Relaxed structures from a DFT study of HfCl4 adsorbed on bare Si0.5Ge0.5(100), with buckled dimers (p(2×2))

They can include metastable forms and reference structures, such as a clean host or a free molecule. Learned potentials proposed many of the starting structures, and made any amorphous part.

A slab (Cl4Ge28H16HfSi28), relaxed in r2SCAN+rVV10 with the first 32 atoms held:
77
Lattice="11.0667 0 0 0 11.0667 0 0 0 31" pbc="T T F"
H 3.598 0.842 5.015
H 9.121 0.841 5.006
H 4.704 1.916 5.021
H 10.257 1.954 5.036
H 0.807 3.582 5.037
H 6.372 3.599 5.017
H 1.93 4.685 5.029
H 7.483 4.721 5.046
H 9.133 6.326 5.044
H 3.584 6.371 5
H 4.724 7.489 5.036
H 10.237 7.505 5.044
H 0.831 9.102 5.049
H 6.342 9.119 5.042
H 1.928 10.234 5.017
H 7.467 10.225 5.018
Ge 2.767 0 5.959
Ge 8.3 0 5.959
Si 0 2.767 5.959
Ge 5.533 2.767 5.959
Ge 2.767 5.533 5.959
Si 8.3 5.533 5.959
Si 0 8.3 5.959
Si 5.533 8.3 5.959
Si 1.383 1.383 7.343
Ge 6.917 1.383 7.343
Si 4.15 4.15 7.343
Ge 9.683 4.15 7.343
Si 1.383 6.917 7.343
Si 6.917 6.917 7.343
Ge 4.15 9.683 7.343
Ge 9.683 9.683 7.343
Si 2.711 2.824 8.669
Si 0.041 5.519 8.697
Ge 5.549 5.514 8.727
Ge 2.766 8.263 8.742
Si 8.246 8.319 8.684
Si 5.539 11.062 8.716
Ge 0.001 0.038 8.765
Ge 8.35 2.719 8.794
Ge 4.096 1.405 9.981
Ge 9.641 6.9 9.97
Si 1.404 9.683 10.049
Si 1.348 4.137 10.13
Si 6.955 4.137 10.072
Ge 4.184 6.907 10.222
Ge 6.902 9.692 10.166
Si 9.732 1.385 10.254
Si 2.735 0.018 11.348
Ge 5.528 2.773 11.413
Si 8.276 5.546 11.374
Ge 11.012 8.333 11.357
Si 0.049 2.773 11.595
Ge 2.743 5.474 11.6
Si 5.563 8.302 11.625
Ge 8.344 11.048 11.663
Si 4.111 9.789 12.787
Si 1.511 1.357 12.859
Ge 9.599 4.186 12.896
Si 7.043 6.914 12.88
Ge 1.364 7.008 12.926
Ge 6.977 1.523 13.037
Si 9.683 9.511 12.958
Ge 4.088 4.011 13.05
Si 4.841 0.754 13.678
Si 6.202 4.877 13.665
Si 10.321 6.296 13.701
Si 0.52 10.544 13.884
Ge 2.311 8.923 14.122
Ge 8.659 7.883 14.513
Ge 3.106 2.244 14.552
Ge 7.886 3.312 14.553
Cl 0.314 10.834 16.048
Hf 2.143 8.835 16.827
Cl 3.768 7.191 16.939
Cl 0.266 7.71 17.59
Cl 3.121 10.551 18.033

A slab (Cl4Ge28H16HfSi28), relaxed in r2SCAN+rVV10 with the first 32 atoms held:
77
Lattice="11.0667 0 0 0 11.0667 0 0 0 31" pbc="T T F"
H 3.598 0.842 5.015
H 9.121 0.841 5.006
H 4.704 1.916 5.021
H 10.257 1.954 5.036
H 0.807 3.582 5.037
H 6.372 3.599 5.017
H 1.93 4.685 5.029
H 7.483 4.721 5.046
H 9.133 6.326 5.044
H 3.584 6.371 5
H 4.724 7.489 5.036
H 10.237 7.505 5.044
H 0.831 9.102 5.049
H 6.342 9.119 5.042
H 1.928 10.234 5.017
H 7.467 10.225 5.018
Ge 2.767 0 5.959
Ge 8.3 0 5.959
Si 0 2.767 5.959
Ge 5.533 2.767 5.959
Ge 2.767 5.533 5.959
Si 8.3 5.533 5.959
Si 0 8.3 5.959
Si 5.533 8.3 5.959
Si 1.383 1.383 7.343
Ge 6.917 1.383 7.343
Si 4.15 4.15 7.343
Ge 9.683 4.15 7.343
Si 1.383 6.917 7.343
Si 6.917 6.917 7.343
Ge 4.15 9.683 7.343
Ge 9.683 9.683 7.343
Si 2.709 2.826 8.678
Si 0.047 5.519 8.703
Ge 5.545 5.517 8.722
Ge 2.768 8.259 8.738
Si 8.247 8.316 8.687
Si 5.535 11.065 8.721
Ge 0.008 0.036 8.758
Ge 8.348 2.72 8.783
Ge 4.101 1.415 9.998
Ge 9.66 6.918 9.976
Si 1.426 9.7 10.043
Si 6.96 4.146 10.055
Si 9.734 1.384 10.231
Si 1.35 4.137 10.151
Ge 4.169 6.89 10.221
Ge 6.886 9.675 10.169
Si 8.317 5.517 11.347
Ge 5.558 2.781 11.414
Ge 0.033 8.312 11.36
Si 2.776 11.055 11.377
Si 0.033 2.753 11.594
Ge 2.724 5.492 11.635
Si 5.516 8.306 11.627
Ge 8.329 11.065 11.628
Si 6.963 6.819 12.794
Si 1.497 1.337 12.862
Ge 9.576 4.155 12.888
Si 9.716 9.576 12.904
Si 4.029 9.695 12.879
Ge 6.955 1.492 13.035
Ge 1.391 7.071 12.977
Ge 4.066 3.982 13.052
Si 0.712 10.356 13.643
Si 4.836 0.657 13.664
Si 6.196 4.776 13.68
Si 10.508 6.09 13.948
Ge 8.752 7.745 14.117
Ge 3.126 2.189 14.541
Ge 2.388 8.802 14.521
Ge 7.904 3.248 14.57
Cl 10.699 5.808 16.108
Hf 8.795 7.786 16.824
Cl 7.17 9.431 16.92
Cl 10.628 8.885 17.719
Cl 7.734 6.017 17.878
